Relaxed structures from a DFT study of these cases:
- tetrakis(dimethylamido)zirconium adsorbed on a full inhibitor layer of acetylacetone (enol) (bound by Hacac → C5H7O2* + ½ H2; 2.7 per nm²) on bare W(110)
- the reaction Zr(NMe2)4 → C8H23N4Zr* + H* (by C-H scission; Zr(NMe2)4 = tetrakis(dimethylamido)zirconium) at a full inhibitor layer of acetylacetone (enol) (bound by Hacac → C5H7O2* + ½ H2; 2.7 per nm²) on bare W(110)
- the reaction Zr(NMe2)4 → Zr(NMe2)3* + NMe2* (Zr(NMe2)4 = tetrakis(dimethylamido)zirconium) at a full inhibitor layer of acetylacetone (enol) (bound by Hacac → C5H7O2* + ½ H2; 2.7 per nm²) on bare W(110)
- the reaction [C5H7O2]* + Zr(NMe2)4 → NMe2* + [C5H7O2]Zr(NMe2)3* (Zr(NMe2)4 = tetrakis(dimethylamido)zirconium) at a full inhibitor layer of acetylacetone (enol) (bound by Hacac → C5H7O2* + ½ H2; 2.7 per nm²) on bare W(110)
- tetrakis(dimethylamido)zirconium adsorbed on a full inhibitor layer of acetylacetone (enol) (bound by Hacac → C5H7O2* + ½ H2; 2.7 per nm²), less one molecule per cell, on bare W(110)
- the reaction Zr(NMe2)4 → C8H23N4Zr* + H* (by C-H scission; Zr(NMe2)4 = tetrakis(dimethylamido)zirconium) at a full inhibitor layer of acetylacetone (enol) (bound by Hacac → C5H7O2* + ½ H2; 2.7 per nm²), less one molecule per cell, on bare W(110)

They can include metastable forms and reference structures, such as a clean host or a free molecule. Learned potentials proposed many of the starting structures, and made any amorphous part.

A slab (C28H52N4O8W84Zr, net moment 0.8 μB), relaxed in r2SCAN+rVV10 with the first 42 atoms held:
177
Lattice="12.9382 0 0 -5.9863 11.47 0 0 0 30" pbc="T T F"
W 3.862 0.273 6
W 11.586 0.819 6
W 6.373 1.365 6
W 1.159 1.912 6
W 8.883 2.458 6
W 3.669 3.004 6
W -1.545 3.55 6
W 6.179 4.096 6
W 0.965 4.643 6
W 8.69 5.189 6
W 3.476 5.735 6
W -1.738 6.281 6
W 5.986 6.827 6
W 0.772 7.374 6
W 8.497 7.92 6
W 3.283 8.466 6
W -1.931 9.012 6
W 5.793 9.558 6
W 0.579 10.104 6
W -4.635 10.651 6
W 3.09 11.197 6
W 0 0 8.235
W 7.724 0.546 8.235
W 2.51 1.092 8.235
W 10.235 1.639 8.235
W 5.021 2.185 8.235
W -0.193 2.731 8.235
W 7.531 3.277 8.235
W 2.317 3.823 8.235
W 10.042 4.37 8.235
W 4.828 4.916 8.235
W -0.386 5.462 8.235
W 7.338 6.008 8.235
W 2.124 6.554 8.235
W -3.09 7.101 8.235
W 4.635 7.647 8.235
W -0.579 8.193 8.235
W 7.145 8.739 8.235
W 1.931 9.285 8.235
W -3.283 9.832 8.235
W 4.441 10.378 8.235
W -0.772 10.924 8.235
W 8.667 5.19 10.447
W 0.751 7.373 10.43
W -1.922 9.001 10.449
W 5.785 9.558 10.428
W 3.842 0.28 10.466
W 11.595 0.827 10.465
W 6.369 1.352 10.504
W 1.153 1.893 10.501
W 8.864 2.46 10.47
W 3.656 3.008 10.474
W -1.542 3.534 10.497
W 6.164 4.062 10.491
W 0.944 4.645 10.461
W 3.475 5.715 10.51
W -1.754 6.261 10.46
W 5.98 6.819 10.465
W 8.518 7.925 10.492
W 3.267 8.445 10.464
W 0.597 10.113 10.477
W -4.639 10.635 10.521
W 3.102 11.191 10.458
W 4.467 10.264 12.532
W 2.527 1.032 12.628
W 7.559 3.255 12.649
W -0.386 5.467 12.627
W 7.355 5.963 12.586
W 2.069 6.575 12.643
W -0.578 8.149 12.557
W 7.806 0.523 12.695
W 10.212 1.624 12.678
W -0.133 2.777 12.723
W 2.263 3.78 12.708
W 9.988 4.381 12.667
W 4.917 4.941 12.715
W -3.098 7.098 12.677
W 4.671 7.608 12.681
W 7.05 8.701 12.655
W 1.867 9.275 12.675
W -3.162 9.788 12.729
W -0.801 10.891 12.651
W 5.009 2.105 12.808
W 6.933 11.383 12.817
H 9.539 0.139 13.569
O 12.013 1.524 14.179
O 4.14 3.716 14.162
O 7.534 1.905 14.291
O -0.568 4.228 14.312
O -3.532 8.424 14.327
O 1.472 10.645 14.338
O -3.573 11.175 14.294
O 4.541 6.382 14.351
C 2.365 5.3 14.604
C 3.156 6.545 14.622
C 8.02 8.434 14.639
C 6.174 1.907 14.708
C -1.944 4.343 14.675
C 0.092 10.715 14.665
C -4.924 11.097 14.746
C 5.509 0.59 14.763
C 10.752 1.727 14.771
C 10.273 3.082 14.766
C 2.853 3.919 14.755
C 7.421 9.755 14.783
H 1.426 5.398 15.145
H 4.588 0.597 15.343
H 9.314 3.163 15.269
H 7.914 6.375 15.254
H -0.057 8.693 15.37
H 6.503 9.724 15.367
H 4.66 11.204 15.522
H -1.744 6.294 15.553
C 7.628 7.368 15.628
H 3.389 8.448 15.589
H 6.311 3.809 15.708
C -0.322 9.705 15.7
C 10.345 0.746 15.813
H 0.875 1.509 15.775
C -2.106 5.299 15.826
H 6.547 7.364 15.777
C 2.949 7.467 15.793
H 9.258 0.755 15.908
C 6.073 2.766 15.941
H -1.401 9.735 15.854
C 0.866 0.444 15.991
H 2.932 2.201 16.037
H 1.884 7.606 15.984
C 2.662 3.257 16.075
H 9.782 5.382 16.108
H 5.084 2.728 16.384
H 1.611 3.338 16.354
H -0.082 0.197 16.466
H 8.134 7.52 16.592
H 1.671 0.217 16.702
H 6.795 2.397 16.68
H -1.537 4.941 16.696
H 3.418 7.049 16.695
H 0.188 9.9 16.655
H 10.784 0.969 16.794
H 3.256 3.755 16.853
H 5.325 8.605 17.382
H 9.052 2.729 17.527
H 3.946 9.834 17.663
C 4.966 9.519 17.843
H 7.6 9.639 17.784
H 8.064 0.42 17.898
H -0.553 2.166 18.021
H 1.153 2.149 18.465
C 9.275 2.744 18.603
N 5.764 10.259 18.625
C 0.151 2.414 18.83
H 10.162 3.364 18.753
C 7.128 9.758 18.765
C 8.34 0.548 18.955
H 0.116 3.506 18.962
N 9.494 1.412 19.12
H 8.43 3.235 19.104
H 7.141 8.785 19.271
H -5.206 10.461 19.344
H 2.554 11.018 19.364
H 7.46 0.941 19.485
Zr 11.148 0.468 19.843
N -0.185 1.707 20.051
H 1.761 1.711 20.871
C 0.729 1.991 21.13
H 0.738 3.062 21.381
H 6.643 10.281 21.674
N 4.73 11.158 21.683
H 8.766 0.388 21.98
H 0.44 1.44 22.027
C 5.736 10.311 22.289
H 5.387 9.274 22.404
C 3.517 11.216 22.466
H 3.07 10.22 22.599
H 6.031 10.675 23.284
H 9.692 0.153 23.47

A slab (C28H52N4O8W84Zr), relaxed in r2SCAN+rVV10 with the first 42 atoms held:
177
Lattice="12.9382 0 0 -5.9863 11.47 0 0 0 30" pbc="T T F"
W 3.862 0.273 6
W 11.586 0.819 6
W 6.373 1.365 6
W 1.159 1.912 6
W 8.883 2.458 6
W 3.669 3.004 6
W -1.545 3.55 6
W 6.179 4.096 6
W 0.965 4.643 6
W 8.69 5.189 6
W 3.476 5.735 6
W -1.738 6.281 6
W 5.986 6.827 6
W 0.772 7.374 6
W 8.497 7.92 6
W 3.283 8.466 6
W -1.931 9.012 6
W 5.793 9.558 6
W 0.579 10.104 6
W -4.635 10.651 6
W 3.09 11.197 6
W 0 0 8.235
W 7.724 0.546 8.235
W 2.51 1.092 8.235
W 10.235 1.639 8.235
W 5.021 2.185 8.235
W -0.193 2.731 8.235
W 7.531 3.277 8.235
W 2.317 3.823 8.235
W 10.042 4.37 8.235
W 4.828 4.916 8.235
W -0.386 5.462 8.235
W 7.338 6.008 8.235
W 2.124 6.554 8.235
W -3.09 7.101 8.235
W 4.635 7.647 8.235
W -0.579 8.193 8.235
W 7.145 8.739 8.235
W 1.931 9.285 8.235
W -3.283 9.832 8.235
W 4.441 10.378 8.235
W -0.772 10.924 8.235
W 3.836 0.292 10.436
W 11.586 0.814 10.445
W 8.681 5.182 10.438
W 0.764 7.387 10.443
W -1.922 8.999 10.433
W 0.593 10.124 10.45
W 6.371 1.347 10.483
W 1.148 1.906 10.492
W 8.864 2.455 10.451
W 3.667 3.031 10.49
W -1.54 3.524 10.495
W 6.156 4.072 10.497
W 0.968 4.653 10.485
W -1.76 6.253 10.465
W 5.994 6.786 10.457
W 8.509 7.925 10.495
W 3.274 8.431 10.499
W 5.779 9.545 10.466
W -4.654 10.629 10.509
W 3.093 11.174 10.458
W 3.47 5.718 10.553
W -0.583 8.153 12.542
W 2.548 1.093 12.576
W 7.552 3.281 12.596
W -0.377 5.528 12.602
W 7.333 5.944 12.585
W 4.416 10.317 12.557
W -0.817 10.871 12.593
W 7.797 0.51 12.705
W 10.157 1.561 12.652
W 4.998 2.108 12.725
W -0.185 2.77 12.702
W 9.959 4.369 12.716
W -3.118 7.082 12.668
W 4.768 7.521 12.715
W 7.096 8.651 12.708
W 1.867 9.241 12.75
W -3.159 9.853 12.663
W 2.244 3.784 12.811
W 2.013 6.547 12.775
W 6.89 11.371 12.796
W 4.838 4.902 12.892
O 11.925 1.497 14.142
O 7.24 1.916 14.141
O -0.965 4.171 14.081
O 3.847 8.931 14.053
O -3.478 8.535 14.211
O 1.35 10.724 14.307
O -3.555 11.251 14.254
C -0.035 10.707 14.631
C 5.322 0.54 14.678
C 10.622 1.578 14.728
C 5.922 1.879 14.716
C 10.056 2.914 14.744
C 10.695 4.225 14.728
C 4.371 6.42 14.72
C 2.924 6.799 14.735
C 2.677 8.263 14.659
C 8.133 8.569 14.723
C 7.434 9.865 14.664
C -4.919 11.222 14.671
N 1.954 3.584 14.808
O 4.531 5.021 15.017
H 2.931 1.731 15.133
H 4.374 0.489 15.206
H 9.096 2.923 15.255
H 0.665 5.191 15.285
H -0.205 8.674 15.343
H 6.558 9.814 15.307
H 5.443 8.182 15.461
C 2.807 2.711 15.58
H 3.811 3.143 15.6
H 2.381 6.389 15.588
H 6.271 6.633 15.613
C -0.501 9.688 15.635
H 4.651 11.072 15.555
C 1.181 4.355 15.747
H -1.835 6.095 15.674
C 5.307 7.127 15.673
H -1.591 9.716 15.671
C 10.323 0.613 15.827
H 0.733 1.557 15.843
H 6.251 3.605 15.893
C -2.225 5.106 15.934
C 0.835 0.483 15.97
H 9.242 0.587 15.976
H 8.408 6.83 15.954
C 2.441 8.849 16.039
H 2.24 9.914 16.031
C 6.048 2.542 16.051
C 8.206 7.892 16.068
H 0.459 3.727 16.291
H 9.7 5.227 16.307
H 12.86 0.121 16.437
H 1.853 4.777 16.515
H 7.607 4.942 16.548
H 1.615 8.329 16.519
H 6.902 2.119 16.597
H 2.435 2.562 16.592
H -3.876 8.338 16.592
H 3.338 8.656 16.634
H -0.109 9.892 16.64
H 1.667 0.276 16.655
H 5.168 2.367 16.669
H -1.616 4.677 16.741
H 4.921 7.088 16.703
H 7.325 8.036 16.686
H 10.801 0.899 16.773
Zr 4.441 4.737 17.331
C 7.62 4.908 17.638
H 8.159 3.996 17.94
H 8.205 5.766 17.994
N 6.283 4.934 18.177
H 1.362 5.607 18.164
N 3.387 6.228 18.321
H 1.593 7.309 18.548
N 3.866 3.169 18.564
H 1.798 3.602 18.566
H 4.53 1.165 18.75
H 2.185 1.888 18.728
C 1.993 6.3 18.719
H 5.168 7.276 18.789
H 3.704 8.271 18.767
H 5.797 2.394 18.886
C 2.512 2.904 19.003
C 4.105 7.28 19.028
C 4.758 2.176 19.128
C 6.318 4.991 19.632
H 1.87 6.08 19.791
H 6.902 4.156 20.042
H 6.786 5.923 19.978
H 2.425 2.986 20.097
H 5.312 4.936 20.052
H 4.003 7.169 20.118
H 4.665 2.136 20.224

A slab (C28H52N4O8W84Zr), relaxed in r2SCAN+rVV10 with the first 42 atoms held:
177
Lattice="12.9382 0 0 -5.9863 11.47 0 0 0 30" pbc="T T F"
W 3.862 0.273 6
W 11.586 0.819 6
W 6.373 1.365 6
W 1.159 1.912 6
W 8.883 2.458 6
W 3.669 3.004 6
W -1.545 3.55 6
W 6.179 4.096 6
W 0.965 4.643 6
W 8.69 5.189 6
W 3.476 5.735 6
W -1.738 6.281 6
W 5.986 6.827 6
W 0.772 7.374 6
W 8.497 7.92 6
W 3.283 8.466 6
W -1.931 9.012 6
W 5.793 9.558 6
W 0.579 10.104 6
W -4.635 10.651 6
W 3.09 11.197 6
W 0 0 8.235
W 7.724 0.546 8.235
W 2.51 1.092 8.235
W 10.235 1.639 8.235
W 5.021 2.185 8.235
W -0.193 2.731 8.235
W 7.531 3.277 8.235
W 2.317 3.823 8.235
W 10.042 4.37 8.235
W 4.828 4.916 8.235
W -0.386 5.462 8.235
W 7.338 6.008 8.235
W 2.124 6.554 8.235
W -3.09 7.101 8.235
W 4.635 7.647 8.235
W -0.579 8.193 8.235
W 7.145 8.739 8.235
W 1.931 9.285 8.235
W -3.283 9.832 8.235
W 4.441 10.378 8.235
W -0.772 10.924 8.235
W 3.835 0.295 10.438
W 11.585 0.813 10.443
W 8.681 5.183 10.437
W 0.763 7.388 10.441
W -1.923 9.001 10.435
W 6.371 1.346 10.482
W 1.149 1.908 10.491
W 8.863 2.453 10.452
W 3.667 3.032 10.493
W -1.54 3.524 10.489
W 6.158 4.072 10.495
W 0.97 4.655 10.485
W -1.761 6.254 10.463
W 5.995 6.787 10.456
W 8.509 7.928 10.497
W 3.274 8.429 10.499
W 5.779 9.544 10.467
W 0.593 10.122 10.45
W -4.653 10.632 10.51
W 3.093 11.17 10.457
W 3.47 5.718 10.556
W -0.586 8.153 12.54
W 2.546 1.101 12.586
W 10.153 1.554 12.646
W 7.552 3.278 12.593
W -0.377 5.534 12.597
W 7.338 5.946 12.582
W 4.41 10.31 12.557
W -0.817 10.871 12.594
W 7.798 0.501 12.701
W 5 2.107 12.726
W -0.192 2.775 12.692
W 9.961 4.369 12.712
W -3.119 7.087 12.67
W 4.775 7.52 12.719
W 7.093 8.654 12.714
W -3.16 9.861 12.664
W 2.239 3.782 12.824
W 2.012 6.552 12.78
W 1.865 9.233 12.751
W 6.889 11.381 12.789
W 4.856 4.899 12.889
O 11.922 1.505 14.138
O 7.269 1.908 14.14
O -0.994 4.171 14.055
O 3.83 8.913 14.06
O -3.487 8.549 14.211
O 1.352 10.713 14.311
O -3.543 11.273 14.271
C 7.427 9.894 14.649
C -0.037 10.704 14.63
C 5.332 0.545 14.671
C 10.617 1.577 14.723
C 5.951 1.876 14.712
C 10.047 2.911 14.747
C 10.679 4.222 14.725
C 4.393 6.4 14.72
C 2.94 6.753 14.735
C 2.669 8.215 14.655
C 8.126 8.595 14.727
C -4.915 11.249 14.661
N 2.003 3.66 14.826
O 4.585 5 14.997
H 4.377 0.509 15.187
H 9.088 2.917 15.26
H 0.611 5.189 15.25
H 6.553 9.843 15.294
H 2.772 1.739 15.35
H 3.908 3.03 15.372
H -0.234 8.677 15.353
H 5.379 8.184 15.524
H 4.654 11.067 15.54
C 2.863 2.794 15.596
H -1.852 6.104 15.642
H 2.401 6.326 15.583
H 6.287 6.674 15.609
C -0.514 9.696 15.64
C 1.118 4.36 15.734
C 5.299 7.115 15.693
H -1.603 9.74 15.678
C 10.315 0.604 15.814
H 0.761 1.584 15.849
H 9.232 0.566 15.949
H 6.312 3.594 15.893
C -2.241 5.12 15.919
C 0.824 0.505 15.963
H 8.458 6.906 16.002
C 2.408 8.788 16.037
H 2.194 9.851 16.033
C 6.122 2.529 16.051
C 8.206 7.959 16.089
H 0.367 3.686 16.173
H 9.682 5.245 16.285
H 12.825 0.17 16.399
H 7.503 5.076 16.432
H 1.584 8.254 16.506
H 7.002 2.115 16.558
H 1.69 4.773 16.572
H -3.906 8.455 16.614
H 3.304 8.605 16.638
H -0.117 9.899 16.644
H 1.627 0.261 16.669
H 5.289 2.32 16.723
H 2.627 2.869 16.667
H -1.635 4.705 16.735
H 4.923 6.992 16.719
H 7.31 8.077 16.689
H 10.777 0.889 16.769
Zr 4.467 4.494 17.285
H 3.861 1.236 17.362
C 7.582 4.95 17.514
H 8.169 4.036 17.703
H 8.163 5.795 17.907
N 6.285 4.886 18.145
H 1.44 6.571 18.275
C 3.723 1.538 18.4
N 3.46 5.92 18.39
N 3.827 2.975 18.6
H 1.657 4.833 18.565
H 2.736 1.165 18.713
H 3.552 8.011 18.73
C 2.063 5.821 18.784
H 5.113 7.167 18.786
H 4.474 1 18.998
C 4.055 7.081 19.031
C 6.457 4.805 19.584
H 6.954 3.869 19.879
H 7.082 5.635 19.942
H 1.953 5.988 19.864
C 3.539 3.224 20.006
H 5.504 4.859 20.103
H 3.962 7.008 20.126
H 3.537 4.287 20.232
H 2.553 2.817 20.277
H 4.275 2.735 20.661

A slab (C28H52N4O8W84Zr), relaxed in r2SCAN+rVV10 with the first 42 atoms held:
177
Lattice="12.9382 0 0 -5.9863 11.47 0 0 0 30" pbc="T T F"
W 3.862 0.273 6
W 11.586 0.819 6
W 6.373 1.365 6
W 1.159 1.912 6
W 8.883 2.458 6
W 3.669 3.004 6
W -1.545 3.55 6
W 6.179 4.096 6
W 0.965 4.643 6
W 8.69 5.189 6
W 3.476 5.735 6
W -1.738 6.281 6
W 5.986 6.827 6
W 0.772 7.374 6
W 8.497 7.92 6
W 3.283 8.466 6
W -1.931 9.012 6
W 5.793 9.558 6
W 0.579 10.104 6
W -4.635 10.651 6
W 3.09 11.197 6
W 0 0 8.235
W 7.724 0.546 8.235
W 2.51 1.092 8.235
W 10.235 1.639 8.235
W 5.021 2.185 8.235
W -0.193 2.731 8.235
W 7.531 3.277 8.235
W 2.317 3.823 8.235
W 10.042 4.37 8.235
W 4.828 4.916 8.235
W -0.386 5.462 8.235
W 7.338 6.008 8.235
W 2.124 6.554 8.235
W -3.09 7.101 8.235
W 4.635 7.647 8.235
W -0.579 8.193 8.235
W 7.145 8.739 8.235
W 1.931 9.285 8.235
W -3.283 9.832 8.235
W 4.441 10.378 8.235
W -0.772 10.924 8.235
W 11.568 0.788 10.442
W 0.767 7.389 10.421
W 5.786 9.554 10.427
W 3.835 0.294 10.456
W 6.362 1.359 10.506
W 1.142 1.903 10.453
W 8.874 2.466 10.474
W 3.655 3.013 10.463
W -1.552 3.531 10.473
W 6.166 4.073 10.491
W 0.949 4.644 10.456
W 8.701 5.189 10.496
W 3.483 5.716 10.499
W -1.748 6.258 10.496
W 5.998 6.819 10.477
W 8.522 7.931 10.504
W 3.294 8.466 10.488
W -1.937 8.998 10.459
W 0.588 10.114 10.479
W -4.639 10.634 10.505
W 3.087 11.166 10.46
W 10.233 1.554 12.529
W -0.576 8.175 12.543
W 2.478 1.047 12.63
W -0.216 2.722 12.649
W -0.349 5.5 12.583
W 7.336 5.947 12.609
W 2.055 6.56 12.631
W 7.793 0.548 12.653
W 7.589 3.262 12.653
W 2.246 3.744 12.689
W 4.889 4.985 12.737
W 4.701 7.685 12.664
W 7.065 8.676 12.676
W 1.897 9.291 12.674
W -3.149 9.83 12.722
W -0.813 10.905 12.654
W 6.924 11.45 12.668
W 4.97 2.143 12.782
W 10.081 4.365 12.817
W 4.432 10.334 12.816
W -3.137 7.043 12.856
O -1 4.08 13.88
O 4.074 3.727 14.146
O 7.528 1.939 14.294
O 4.279 6.425 14.285
O -3.538 8.622 14.339
O 1.447 10.699 14.277
O -3.516 11.332 14.333
H 10.568 1.511 14.597
C 2.201 5.195 14.586
C -2.937 5.898 14.602
C 2.889 6.494 14.631
C 7.417 9.981 14.592
C -4.911 11.327 14.6
C 5.476 0.651 14.685
C 6.157 1.962 14.661
C 2.772 3.849 14.75
C 8.034 8.661 14.689
C 0.075 10.773 14.652
N 4.449 10.835 14.785
H 8.437 4.435 14.974
H -1.59 7.58 15.004
H 1.243 5.223 15.105
H 6.497 9.987 15.146
C 10.131 0.693 15.24
C 9.448 4.737 15.25
H 4.563 0.653 15.277
H 9.061 0.855 15.364
C -1.877 6.616 15.432
H -0.97 6.015 15.538
H 0.098 8.841 15.543
H 0.8 1.752 15.577
H 2.697 8.417 15.569
H 4.755 8.945 15.652
C 0.715 0.691 15.795
H 6.351 3.795 15.787
H 8.049 6.81 15.776
C 2.588 7.364 15.81
C -0.252 9.847 15.784
C 5.972 2.776 15.912
C 7.698 7.834 15.9
C 4.505 9.964 15.942
H -1.33 9.81 15.955
H 12.623 0.492 16.085
H 2.924 2.189 16.129
C 2.655 3.246 16.11
H 1.548 7.204 16.09
H 6.619 7.81 16.053
H 10.625 0.907 16.2
H 4.928 2.837 16.181
H 8.456 2.514 16.329
C 9.914 4.069 16.38
H -2.274 6.819 16.436
H 1.625 3.347 16.457
H 3.533 9.95 16.457
H 1.366 0.438 16.644
H 6.495 2.293 16.742
H 3.227 7.123 16.672
H 0.249 10.175 16.707
H 5.241 10.325 16.68
H 3.29 3.795 16.817
H 8.174 8.261 16.796
O -1.878 4.309 16.983
C 9.04 3.064 17.057
H -0.148 7.748 17.516
H 9.637 2.377 17.658
H 8.337 3.569 17.728
H 0.611 6.177 17.797
C 0.175 7.056 18.303
H 1.092 1.835 18.372
H -0.644 1.942 18.665
Zr -1.234 4.673 18.89
H 1 7.527 18.858
C 0.34 2.192 19.087
H 2.555 3.69 19.107
H -1.964 8.491 19.056
N -0.919 6.661 19.167
N 0.456 3.619 19.317
H 9.098 5.59 19.25
C 1.762 3.999 19.802
C -1.569 7.782 19.799
H 8.16 4.218 19.851
H 1.821 5.082 19.928
H 0.455 1.614 20.015
C 9.027 4.857 20.068
N 10.25 4.088 20.185
H -2.397 7.44 20.421
H -0.872 8.338 20.442
H 1.98 3.534 20.774
H 9.372 2.329 20.952
H 8.806 5.418 20.987
C 10.166 3.054 21.187
H 11.111 2.513 21.253
H 9.944 3.469 22.18

A slab (C23H45N4O6W84Zr), relaxed in r2SCAN+rVV10 with the first 42 atoms held:
163
Lattice="12.9382 0 0 -5.9863 11.47 0 0 0 27.5" pbc="T T F"
W 3.862 0.273 6
W 11.586 0.819 6
W 6.373 1.365 6
W 1.159 1.912 6
W 8.883 2.458 6
W 3.669 3.004 6
W -1.545 3.55 6
W 6.179 4.096 6
W 0.965 4.643 6
W 8.69 5.189 6
W 3.476 5.735 6
W -1.738 6.281 6
W 5.986 6.827 6
W 0.772 7.374 6
W 8.497 7.92 6
W 3.283 8.466 6
W -1.931 9.012 6
W 5.793 9.558 6
W 0.579 10.104 6
W -4.635 10.651 6
W 3.09 11.197 6
W 0 0 8.235
W 7.724 0.546 8.235
W 2.51 1.092 8.235
W 10.235 1.639 8.235
W 5.021 2.185 8.235
W -0.193 2.731 8.235
W 7.531 3.277 8.235
W 2.317 3.823 8.235
W 10.042 4.37 8.235
W 4.828 4.916 8.235
W -0.386 5.462 8.235
W 7.338 6.008 8.235
W 2.124 6.554 8.235
W -3.09 7.101 8.235
W 4.635 7.647 8.235
W -0.579 8.193 8.235
W 7.145 8.739 8.235
W 1.931 9.285 8.235
W -3.283 9.832 8.235
W 4.441 10.378 8.235
W -0.772 10.924 8.235
W 3.649 2.993 10.438
W 8.664 5.2 10.44
W 5.782 9.572 10.45
W 3.841 0.271 10.454
W 11.591 0.832 10.454
W 6.373 1.349 10.499
W 1.148 1.888 10.497
W 8.858 2.467 10.465
W -1.536 3.541 10.503
W 6.161 4.077 10.474
W 0.967 4.655 10.493
W 3.465 5.732 10.471
W -1.749 6.261 10.478
W 5.986 6.832 10.459
W 0.772 7.367 10.481
W 8.505 7.929 10.505
W 3.266 8.438 10.472
W -1.917 8.988 10.452
W 0.605 10.106 10.487
W -4.644 10.627 10.524
W 3.1 11.193 10.457
W 4.435 10.313 12.55
W 2.56 1.082 12.63
W 2.363 3.782 12.616
W 4.86 4.915 12.568
W 7.317 5.975 12.603
W 4.622 7.634 12.605
W -0.564 8.131 12.596
W -0.803 10.863 12.624
W 7.844 0.543 12.729
W 10.2 1.596 12.657
W 4.996 2.125 12.711
W -0.131 2.789 12.707
W 7.54 3.281 12.651
W 9.965 4.378 12.659
W -0.352 5.465 12.668
W -3.126 7.097 12.685
W 7.037 8.725 12.725
W 1.911 9.248 12.701
W -3.16 9.797 12.703
W 2.115 6.537 12.827
W 6.922 11.407 12.816
O 12.023 1.514 14.146
O 7.356 1.965 14.267
O -0.578 4.203 14.34
O -3.545 8.485 14.319
O 1.413 10.685 14.295
O -3.48 11.212 14.258
H 3.054 4.089 14.575
C -1.972 4.294 14.642
C 0.032 10.748 14.649
C 5.401 0.597 14.706
C 10.727 1.66 14.722
C 5.976 1.951 14.676
C 10.24 3.025 14.701
C 8.016 8.56 14.681
C -4.826 11.228 14.707
C 7.453 9.917 14.785
H 4.592 5.786 15.081
N 2.465 6.095 15.107
H 4.07 7.493 15.061
H 4.446 0.556 15.226
H 9.288 3.1 15.22
H 1.321 4.303 15.207
C 2.355 4.642 15.293
H -0.022 8.737 15.355
H 6.57 9.933 15.418
H -1.843 6.239 15.528
C 3.84 6.495 15.462
H 7.865 6.559 15.451
H 4.675 11.17 15.553
H 1.323 1.681 15.651
H 6.109 3.827 15.7
C -0.363 9.733 15.676
C 10.385 0.723 15.828
C -2.211 5.24 15.78
C 7.662 7.586 15.774
H -1.449 9.701 15.776
C 1.064 0.651 15.917
C 5.777 2.803 15.899
H 9.304 0.744 15.973
H 9.66 5.312 15.991
H 6.601 7.66 16.018
H 3.118 9.137 15.998
H 4.718 2.826 16.165
H 2.787 4.297 16.246
H 0.065 0.647 16.345
H 4.024 6.534 16.56
H 1.771 0.294 16.677
H -1.687 4.89 16.677
H 8.252 7.79 16.679
H 0.086 9.952 16.655
H 10.872 0.988 16.776
H 6.34 2.407 16.756
H 2.369 10.404 16.947
C 2.926 9.462 17.024
Zr 1.714 6.583 17.225
H -0.935 8.022 17.252
H 3.889 9.682 17.509
H -2.131 6.86 17.816
N 2.167 8.48 17.769
C -1.149 7.299 18.038
H 1.966 3.622 18.074
N -0.117 6.282 18.122
H 3.704 3.546 18.407
N 2.859 5.484 18.533
C 2.765 4.047 18.689
H -1.422 4.823 18.917
H 1.084 9.884 18.923
H -1.242 7.848 18.988
C 1.727 9.001 19.05
C -0.463 5.315 19.142
H 4.878 5.594 19.147
H 0.297 4.542 19.237
H 3.963 7.107 19.277
C 3.895 6.025 19.391
H 1.168 8.245 19.606
H 2.55 3.774 19.732
H 2.586 9.307 19.664
H -0.577 5.798 20.126
H 3.697 5.803 20.45
